Relaxed structures: Fm-3m PbS(100) on F-43m BAs(100)

5 cells of PbS(100) on 8 of BAs(100), with [031] along [001]; the film is strained by +1.7% and +1.7% in the plane and −0.3% along its normal. The learned potential PET-MAD placed the film on the substrate, for up to three pairs of terminations. DFT then relaxed up to 6 Å on each side of the interface, with the rest of the substrate held and the rest of the film rigid, and the same atoms of each slab alone.

The interface (80 As, 80 B, 40 Pb and 40 S atoms), relaxed in r2SCAN+rVV10:
240
Lattice="6.7606 6.7606 0 -6.7606 6.7606 0 0 0 60.48" pbc="T T F"
As -3.383 4.646 6.576
As 3.378 4.646 6.576
As -3.382 8.892 6.576
As 3.379 8.892 6.576
B -4.37 5.006 8.32
B -2.394 5.01 8.321
B 2.39 5.006 8.32
B 4.367 5.01 8.321
B -4.374 8.517 8.313
B -2.389 8.52 8.316
B 2.387 8.517 8.313
B 4.371 8.52 8.316
As -4.964 6.762 9.197
As -1.793 6.765 9.194
As 1.796 6.762 9.197
As 4.967 6.765 9.194
As -1.741 3.385 9.331
As 1.741 3.38 9.332
As -1.741 10.146 9.331
As 1.741 10.141 9.332
B 0 0.001 10.34
B 0 6.762 10.34
B 0 3.382 10.452
B 0 10.142 10.452
B -3.379 3.38 10.634
B 3.381 3.38 10.634
B -3.379 6.762 10.571
B 3.382 6.762 10.571
As 0.001 1.676 11.636
As 0.001 5.089 11.636
As 0.001 8.436 11.636
As 0.001 11.85 11.636
As -3.38 5.082 11.742
As 3.381 5.082 11.742
As -3.38 8.44 11.742
As 3.381 8.44 11.742
B -1.69 1.69 12.88
B 1.69 1.69 12.88
B -5.07 5.07 12.88
B -1.69 5.07 12.88
B 1.69 5.07 12.88
B 5.07 5.07 12.88
B -1.69 8.451 12.88
B 1.69 8.451 12.88
As -1.69 3.38 14.075
As 1.69 3.38 14.075
As -5.07 6.761 14.075
As -1.69 6.761 14.075
As 1.69 6.761 14.075
As 5.07 6.761 14.075
As -1.69 10.141 14.075
As 1.69 10.141 14.075
B 0 0 15.27
B -3.38 3.38 15.27
B 0 3.38 15.27
B 3.38 3.38 15.27
B -3.38 6.761 15.27
B 0 6.761 15.27
B 3.38 6.761 15.27
B 0 10.141 15.27
As 0 1.69 16.465
As -3.38 5.07 16.465
As 0 5.07 16.465
As 3.38 5.07 16.465
As -3.38 8.451 16.465
As 0 8.451 16.465
As 3.38 8.451 16.465
As 0 11.831 16.465
B -1.69 1.69 17.66
B 1.69 1.69 17.66
B -5.07 5.07 17.66
B -1.69 5.07 17.66
B 1.69 5.07 17.66
B 5.07 5.07 17.66
B -1.69 8.451 17.66
B 1.69 8.451 17.66
As -1.69 3.38 18.856
As 1.69 3.38 18.856
As -5.07 6.761 18.856
As -1.69 6.761 18.856
As 1.69 6.761 18.856
As 5.07 6.761 18.856
As -1.69 10.141 18.856
As 1.69 10.141 18.856
B 0 0 20.051
B -3.38 3.38 20.051
B 0 3.38 20.051
B 3.38 3.38 20.051
B -3.38 6.761 20.051
B 0 6.761 20.051
B 3.38 6.761 20.051
B 0 10.141 20.051
As 0 1.69 21.246
As -3.38 5.07 21.246
As 0 5.07 21.246
As 3.38 5.07 21.246
As -3.38 8.451 21.246
As 0 8.451 21.246
As 3.38 8.451 21.246
As 0 11.831 21.246
B -1.69 1.69 22.441
B 1.69 1.69 22.441
B -5.07 5.07 22.441
B -1.69 5.07 22.441
B 1.69 5.07 22.441
B 5.07 5.07 22.441
B -1.69 8.451 22.441
B 1.69 8.451 22.441
As -1.69 3.38 23.636
As 1.69 3.38 23.636
As -5.07 6.761 23.636
As -1.69 6.761 23.636
As 1.69 6.761 23.636
As 5.07 6.761 23.636
As -1.69 10.141 23.636
As 1.69 10.141 23.636
B 0 0 24.831
B -3.38 3.38 24.831
B 0 3.38 24.831
B 3.38 3.38 24.831
B -3.38 6.761 24.831
B 0 6.761 24.831
B 3.38 6.761 24.831
B 0 10.141 24.831
As 0.003 1.694 26.044
As -3.379 5.072 25.964
As 0.003 5.06 26.015
As 3.383 5.072 25.972
As -0.001 8.451 26.044
As 0.003 11.834 26.001
As -3.384 8.453 26.082
As 3.383 8.453 26.082
B -1.743 5.043 27.145
B 1.748 5.047 27.157
B -5.039 5.081 27.156
B 5.051 5.083 27.161
B -1.645 1.714 27.282
B 1.651 1.717 27.295
B -1.654 8.434 27.283
B 1.649 8.441 27.287
As -1.674 3.442 28.444
As -5.073 6.74 28.437
As -1.725 6.673 28.414
As 1.679 6.684 28.419
As 5.045 6.759 28.442
As -1.697 10.178 28.426
As 1.723 10.191 28.436
As 1.695 3.449 28.472
B -0.017 5.856 29.237
B 0.005 10.995 29.174
B -0.02 12.687 29.172
B -0.007 4.181 29.425
B -3.398 6.735 29.647
B 3.344 6.746 29.633
B -3.33 3.395 29.657
B -3.36 10.151 29.664
As -3.613 5.071 30.849
As 3.633 5.095 30.813
As -3.154 8.423 30.805
As 2.991 8.438 30.79
Pb -0.437 7.606 31.502
Pb -0.029 3.464 31.748
S -1.906 5.349 32.43
S 4.531 8.421 32.427
S 2.097 5.24 32.46
Pb 5.09 5.737 33.236
S -5.728 6.457 33.338
S -0.614 9.62 33.268
Pb 1.986 10.616 33.346
Pb -4.355 8.8 33.396
Pb -0.611 9.341 36.129
S -0.52 2.576 36.194
S 4.849 5.288 36.234
Pb -1.823 5.39 36.185
S 0.811 6.641 36.211
Pb -5.929 6.728 36.184
S -3.192 7.936 36.164
Pb 3.626 8.144 36.232
S 2.204 10.681 36.216
Pb 2.116 4.188 36.257
Pb -0.515 2.642 39.088
S 2.189 3.994 39.088
S -1.867 5.346 39.088
Pb 4.893 5.346 39.088
S -5.923 6.699 39.088
Pb 0.837 6.699 39.088
Pb -3.219 8.051 39.088
S 3.541 8.051 39.088
S -0.515 9.403 39.088
Pb 2.189 10.755 39.088
S -0.515 2.642 42.05
Pb 2.189 3.994 42.05
Pb -1.867 5.346 42.05
S 4.893 5.346 42.05
Pb -5.923 6.699 42.05
S 0.837 6.699 42.05
S -3.219 8.051 42.05
Pb 3.541 8.051 42.05
Pb -0.515 9.403 42.05
S 2.189 10.755 42.05
Pb -0.515 2.642 45.013
S 2.189 3.994 45.013
S -1.867 5.346 45.013
Pb 4.893 5.346 45.013
S -5.923 6.699 45.013
Pb 0.837 6.699 45.013
Pb -3.219 8.051 45.013
S 3.541 8.051 45.013
S -0.515 9.403 45.013
Pb 2.189 10.755 45.013
S -0.515 2.642 47.975
Pb 2.189 3.994 47.975
Pb -1.867 5.346 47.975
S 4.893 5.346 47.975
Pb -5.923 6.699 47.975
S 0.837 6.699 47.975
S -3.219 8.051 47.975
Pb 3.541 8.051 47.975
Pb -0.515 9.403 47.975
S 2.189 10.755 47.975
Pb -0.513 2.64 51.082
S 2.204 3.974 51.115
S -1.852 5.327 51.115
Pb 4.896 5.345 51.082
S -5.909 6.679 51.115
Pb 0.84 6.697 51.082
Pb -3.217 8.049 51.082
S 3.556 8.031 51.115
S -0.5 9.383 51.115
Pb 2.192 10.753 51.082
S -0.455 2.551 53.841
S 4.953 5.255 53.841
S 0.897 6.607 53.841
S -3.159 7.959 53.841
S 2.249 10.664 53.841
Pb 2.144 4.074 53.872
Pb -1.913 5.426 53.872
Pb -5.969 6.778 53.872
Pb 3.496 8.13 53.872
Pb -0.561 9.483 53.872

The strained slab of Fm-3m PbS(100) alone (40 Pb and 40 S atoms), relaxed in r2SCAN+rVV10:
80
Lattice="6.7606 6.7606 0 -6.7606 6.7606 0 0 0 34.56" pbc="T T F"
Pb -0.589 2.688 6.941
Pb 4.825 5.396 6.94
Pb 0.764 6.743 6.939
Pb -3.292 8.098 6.937
Pb 2.117 10.802 6.939
S 2.317 3.983 6.969
S -1.736 5.335 6.975
S -5.797 6.691 6.974
S 3.67 8.042 6.976
S -0.386 9.393 6.973
S -0.462 2.653 9.7
Pb 2.215 4.017 9.733
Pb -1.835 5.363 9.735
S 4.949 5.357 9.697
Pb -5.894 6.721 9.734
S 0.891 6.711 9.698
S -3.164 8.061 9.696
Pb 3.57 8.074 9.736
Pb -0.485 9.423 9.733
S 2.243 10.768 9.697
Pb -0.495 2.663 12.839
S 2.21 4.015 12.839
S -1.847 5.367 12.839
Pb 4.914 5.367 12.839
S -5.903 6.72 12.839
Pb 0.858 6.72 12.839
Pb -3.199 8.072 12.839
S 3.562 8.072 12.839
S -0.495 9.424 12.839
Pb 2.21 10.776 12.839
S -0.495 2.663 15.802
Pb 2.21 4.015 15.802
Pb -1.847 5.367 15.802
S 4.914 5.367 15.802
Pb -5.903 6.72 15.802
S 0.858 6.72 15.802
S -3.199 8.072 15.802
Pb 3.562 8.072 15.802
Pb -0.495 9.424 15.802
S 2.21 10.776 15.802
Pb -0.495 2.663 18.764
S 2.21 4.015 18.764
S -1.847 5.367 18.764
Pb 4.914 5.367 18.764
S -5.903 6.72 18.764
Pb 0.858 6.72 18.764
Pb -3.199 8.072 18.764
S 3.562 8.072 18.764
S -0.495 9.424 18.764
Pb 2.21 10.776 18.764
S -0.495 2.663 21.727
Pb 2.21 4.015 21.727
Pb -1.847 5.367 21.727
S 4.914 5.367 21.727
Pb -5.903 6.72 21.727
S 0.858 6.72 21.727
S -3.199 8.072 21.727
Pb 3.562 8.072 21.727
Pb -0.495 9.424 21.727
S 2.21 10.776 21.727
Pb -0.492 2.661 24.833
Pb 4.916 5.366 24.833
Pb 0.86 6.718 24.833
Pb -3.196 8.07 24.833
Pb 2.212 10.774 24.833
S 2.224 3.996 24.866
S -1.832 5.348 24.866
S -5.888 6.7 24.866
S 3.576 8.052 24.866
S -0.48 9.404 24.866
S -0.435 2.572 27.592
Pb 2.164 4.095 27.623
S 4.974 5.276 27.592
Pb -1.892 5.447 27.623
S 0.918 6.628 27.592
Pb -5.949 6.8 27.623
S -3.139 7.98 27.592
Pb 3.516 8.152 27.623
Pb -0.54 9.504 27.623
S 2.27 10.685 27.592

The interface (80 As, 80 B, 40 Pb and 40 S atoms), relaxed in r2SCAN+rVV10:
240
Lattice="6.7606 6.7606 0 -6.7606 6.7606 0 0 0 60.48" pbc="T T F"
B 3.373 3.38 7.064
B 3.373 10.141 7.064
B -3.377 6.761 7.292
B 3.384 6.761 7.292
As 0.004 2.063 7.963
As 0.002 4.701 7.964
As 0.004 8.824 7.963
As 0.002 11.462 7.964
As -3.378 5.024 8.145
As 3.382 5.024 8.145
As -3.376 8.499 8.145
As 3.384 8.499 8.145
B -1.571 1.747 9.3
B 1.58 1.749 9.297
B -1.573 5.011 9.302
B 1.578 5.013 9.3
B -1.571 8.507 9.3
B 1.58 8.509 9.297
B -1.573 11.772 9.302
B 1.578 11.774 9.3
As -5.111 6.762 10.43
As -1.649 6.76 10.432
As 1.65 6.762 10.43
As 5.112 6.76 10.432
As -1.71 3.379 10.54
As 1.713 3.381 10.539
As -1.71 10.14 10.54
As 1.713 10.142 10.539
B -3.38 6.76 11.623
B 3.38 6.76 11.623
B 0 0 11.669
B -3.38 3.38 11.717
B 0.001 3.38 11.695
B 3.381 3.38 11.717
B 0 6.761 11.669
B 0.001 10.141 11.695
As 0 1.69 12.866
As -3.38 5.07 12.866
As 0 5.07 12.866
As 3.38 5.07 12.866
As -3.38 8.451 12.866
As 0 8.451 12.866
As 3.38 8.451 12.866
As 0 11.831 12.866
B -1.69 1.69 14.061
B 1.69 1.69 14.061
B -5.07 5.07 14.061
B -1.69 5.07 14.061
B 1.69 5.07 14.061
B 5.07 5.07 14.061
B -1.69 8.451 14.061
B 1.69 8.451 14.061
As -1.69 3.38 15.256
As 1.69 3.38 15.256
As -5.07 6.761 15.256
As -1.69 6.761 15.256
As 1.69 6.761 15.256
As 5.07 6.761 15.256
As -1.69 10.141 15.256
As 1.69 10.141 15.256
B 0 0 16.451
B -3.38 3.38 16.451
B 0 3.38 16.451
B 3.38 3.38 16.451
B -3.38 6.761 16.451
B 0 6.761 16.451
B 3.38 6.761 16.451
B 0 10.141 16.451
As 0 1.69 17.647
As -3.38 5.07 17.647
As 0 5.07 17.647
As 3.38 5.07 17.647
As -3.38 8.451 17.647
As 0 8.451 17.647
As 3.38 8.451 17.647
As 0 11.831 17.647
B -1.69 1.69 18.842
B 1.69 1.69 18.842
B -5.07 5.07 18.842
B -1.69 5.07 18.842
B 1.69 5.07 18.842
B 5.07 5.07 18.842
B -1.69 8.451 18.842
B 1.69 8.451 18.842
As -1.69 3.38 20.037
As 1.69 3.38 20.037
As -5.07 6.761 20.037
As -1.69 6.761 20.037
As 1.69 6.761 20.037
As 5.07 6.761 20.037
As -1.69 10.141 20.037
As 1.69 10.141 20.037
B 0 0 21.232
B -3.38 3.38 21.232
B 0 3.38 21.232
B 3.38 3.38 21.232
B -3.38 6.761 21.232
B 0 6.761 21.232
B 3.38 6.761 21.232
B 0 10.141 21.232
As 0 1.69 22.427
As -3.38 5.07 22.427
As 0 5.07 22.427
As 3.38 5.07 22.427
As -3.38 8.451 22.427
As 0 8.451 22.427
As 3.38 8.451 22.427
As 0 11.831 22.427
B -1.69 1.69 23.622
B 1.69 1.69 23.622
B -5.07 5.07 23.622
B -1.69 5.07 23.622
B 1.69 5.07 23.622
B 5.07 5.07 23.622
B -1.69 8.451 23.622
B 1.69 8.451 23.622
As -1.69 3.38 24.817
As 1.69 3.38 24.817
As -5.07 6.761 24.817
As -1.69 6.761 24.817
As 1.69 6.761 24.817
As 5.07 6.761 24.817
As -1.69 10.141 24.817
As 1.69 10.141 24.817
B 0.002 0.005 26.015
B -3.37 3.371 26.006
B -0.004 3.368 26.023
B -3.375 6.77 26.004
B -0.001 6.79 26.024
B 3.377 6.762 26.015
B -3.387 10.133 25.999
B -0.003 10.132 26.017
As -3.367 5.071 27.15
As -0.001 5.085 27.16
As 3.373 5.058 27.17
As 3.388 8.448 27.234
As -3.39 8.459 27.216
As 0.001 11.826 27.166
As -0.002 1.674 27.256
As -0.001 8.472 27.281
B -5.055 5.089 28.316
B -1.685 11.819 28.338
B -1.67 5.091 28.368
B 1.654 5.065 28.371
B 5.049 8.424 28.481
B -5.045 8.45 28.487
B -1.748 8.459 28.494
B 1.734 8.45 28.482
As -1.516 3.416 29.609
As 1.62 3.43 29.629
As -5.001 6.683 29.584
As -1.768 6.714 29.642
As -1.768 10.211 29.622
As 1.786 10.221 29.613
As 1.546 6.734 29.65
As 5.082 6.68 29.655
B 3.299 5.892 30.281
B -3.243 4.234 30.372
B 3.351 4.208 30.75
B -3.439 5.905 30.834
Pb 0.038 11.261 31.747
S 3.65 3.71 32.567
S -3.784 6.424 32.614
Pb 1.158 2.276 32.708
Pb -1.212 7.526 32.738
Pb -2.733 3.498 32.928
S -0.058 4.968 32.886
Pb 2.652 6.408 32.949
S 5.263 7.823 32.924
S 1.313 9.023 32.92
S 1.335 2.275 35.57
S -1.443 7.681 35.634
S -2.788 3.664 35.702
Pb -0.049 4.973 35.67
S 2.665 6.31 35.73
Pb 5.424 7.62 35.667
Pb 1.201 9.145 35.696
S -0.064 11.741 35.719
Pb -4.125 6.31 35.759
Pb -2.732 10.438 35.762
Pb 1.29 2.295 38.683
Pb -2.766 3.647 38.683
S -0.062 5 38.683
S -4.118 6.352 38.683
Pb 2.643 6.352 38.683
Pb -1.414 7.704 38.683
S 5.347 7.704 38.683
S 1.29 9.056 38.683
S -2.766 10.408 38.683
Pb -0.062 11.76 38.683
S 1.29 2.295 41.645
S -2.766 3.647 41.645
Pb -0.062 5 41.645
Pb -4.118 6.352 41.645
S 2.643 6.352 41.645
S -1.414 7.704 41.645
Pb 5.347 7.704 41.645
Pb 1.29 9.056 41.645
Pb -2.766 10.408 41.645
S -0.062 11.76 41.645
Pb 1.29 2.295 44.608
Pb -2.766 3.647 44.608
S -0.062 5 44.608
S -4.118 6.352 44.608
Pb 2.643 6.352 44.608
Pb -1.414 7.704 44.608
S 5.347 7.704 44.608
S 1.29 9.056 44.608
S -2.766 10.408 44.608
Pb -0.062 11.76 44.608
S 1.29 2.295 47.57
S -2.766 3.647 47.57
Pb -0.062 5 47.57
Pb -4.118 6.352 47.57
S 2.643 6.352 47.57
S -1.414 7.704 47.57
Pb 5.347 7.704 47.57
Pb 1.29 9.056 47.57
Pb -2.766 10.408 47.57
S -0.062 11.76 47.57
Pb 1.293 2.293 50.677
Pb -2.764 3.646 50.677
S -0.047 4.98 50.71
S -4.103 6.332 50.71
Pb 2.645 6.35 50.677
Pb -1.411 7.702 50.677
S 5.361 7.684 50.71
S 1.305 9.036 50.71
S -2.751 10.388 50.71
Pb -0.059 11.758 50.677
S 1.35 2.204 53.436
S -2.706 3.556 53.436
S 2.703 6.26 53.436
S -1.354 7.612 53.436
S -0.002 11.669 53.436
Pb -0.107 5.079 53.467
Pb -4.163 6.431 53.467
Pb 5.301 7.784 53.467
Pb 1.245 9.136 53.467
Pb -2.811 10.488 53.467
